Relaxed structures: In0.1875Al0.125Ga0.6875As/In0.125Ga0.875As on In0.125Al0.875As(001)

Each layer is strained to the substrate's lattice, and an alloy is one quasirandom cell.

Bulk In0.1875Al0.125Ga0.6875As, strained in its (001) plane (2 Al, 16 As, 11 Ga and 3 In atoms), relaxed in r2SCAN+rVV10:
32
Lattice="8.0865 0 0 0 8.0865 0 0 0 11.5017" pbc="T T T"
In 4.045 0.002 0.72
In 8.085 0.002 0.721
Ga 4.045 4.044 0.708
Ga 8.084 4.044 0.712
As 2.009 4.044 2.129
As 6.077 4.045 2.131
As 2.022 0.001 2.331
As 6.065 0.001 2.333
Ga 2.005 2.076 3.621
Ga 6.082 2.076 3.622
Ga 2.004 6.012 3.62
Ga 6.081 6.013 3.621
As 4.043 2.126 4.976
As 4.043 5.963 4.975
As 0 2.033 5.061
As 8.085 6.053 5.059
In 4.042 -0.001 6.475
Ga 0.001 4.045 6.462
Ga 4.043 4.045 6.458
Al 0 8.084 6.483
As 2.023 4.036 7.856
As 6.064 4.043 7.854
As 6.156 0 7.991
As 1.927 8.084 7.994
Al 2.009 2.065 9.32
Ga 6.078 2.072 9.32
Ga 2.01 6.009 9.316
Ga 6.077 6.014 9.318
As 0.002 2.126 10.72
As 4.043 2.114 10.699
As 0 5.963 10.721
As 4.044 5.976 10.701

A superlattice of the two layers (2 Al, 48 As, 37 Ga and 9 In atoms), relaxed in r2SCAN:
96
Lattice="8.0865 0 0 0 8.0865 0 0 0 34.3415" pbc="T T T"
Ga 0.02 4.063 0.732
Ga 4.023 4.062 0.817
In 0.021 8.056 0.764
In 4.024 8.054 0.778
As 6.096 4.047 2.165
As 1.989 4.072 2.207
As 2.017 8.068 2.4
As 6.071 8.083 2.357
Ga 6.09 2.073 3.65
Ga 1.996 2.076 3.659
Ga 1.995 6.016 3.703
Ga 6.088 6.014 3.656
As 4.045 2.128 5.002
As 4.053 5.962 5.018
As 8.084 2.032 5.099
As 8.073 6.055 5.114
In 4.045 0.005 6.505
Al 8.082 0.001 6.517
Ga 4.046 4.042 6.493
Ga 8.084 4.042 6.499
As 2.021 4.035 7.884
As 6.065 4.04 7.887
As 6.159 0.002 8.019
As 1.923 8.085 8.017
Al 2.002 2.063 9.34
Ga 6.083 2.07 9.342
Ga 2.004 6.011 9.337
Ga 6.082 6.016 9.34
As 0 2.133 10.748
As 4.043 2.105 10.695
As 4.044 5.986 10.704
As 8.085 5.959 10.754
In 4.049 0.007 12.229
In 8.08 0.007 12.24
Ga 4.047 4.041 12.178
Ga 8.081 4.042 12.257
As 2.054 4.035 13.617
As 6.031 4.044 13.636
As 2.026 0.015 13.832
As 6.06 0.006 13.852
Ga 2.046 2.085 15.127
Ga 6.039 2.084 15.137
Ga 2.045 6.009 15.081
Ga 6.037 6.009 15.125
As 0.021 5.946 16.435
As 0.003 2.148 16.479
As 4.016 6.041 16.536
As 4.038 2.049 16.579
In 0.025 8.072 17.914
Ga 4.017 8.068 17.941
Ga 0.024 4.068 17.969
Ga 4.024 4.065 17.982
As 6.071 4.142 19.322
As 2.021 4.048 19.417
As 5.977 7.99 19.368
As 2.106 0.004 19.467
Ga 2.038 2.036 20.845
In 6.055 2.034 20.824
Ga 2.035 6.058 20.842
Ga 6.051 6.056 20.832
As 8.085 6.069 22.234
As 0.088 2.021 22.311
As 3.959 2.03 22.332
As 4.045 6.055 22.255
Ga 0.016 4.059 23.67
Ga 4.031 4.058 23.672
Ga 0.015 8.072 23.671
Ga 4.03 8.071 23.675
As 6.053 4.044 25.047
As 6.066 0.001 25.06
As 2.035 4.057 25.069
As 2.022 8.075 25.082
Ga 2.037 2.03 26.46
Ga 6.05 2.03 26.457
Ga 2.035 6.059 26.457
Ga 6.049 6.058 26.453
As 0.001 2.093 27.82
As 0.01 5.995 27.798
As 4.043 2.006 27.895
As 4.029 6.077 27.872
Ga 0.018 4.058 29.257
Ga 4.03 4.056 29.259
In 0.02 8.074 29.338
Ga 4.026 8.069 29.321
As 6.066 4.122 30.608
As 2.027 4.042 30.689
As 5.964 7.99 30.785
As 2.123 0.003 30.865
Ga 2.049 2.082 32.184
In 6.044 2.074 32.19
Ga 2.045 6.006 32.173
Ga 6.042 5.994 32.168
As 0 5.971 33.541
As 0.1 2.106 33.639
As 4.044 5.94 33.598
As 3.947 2.132 33.699
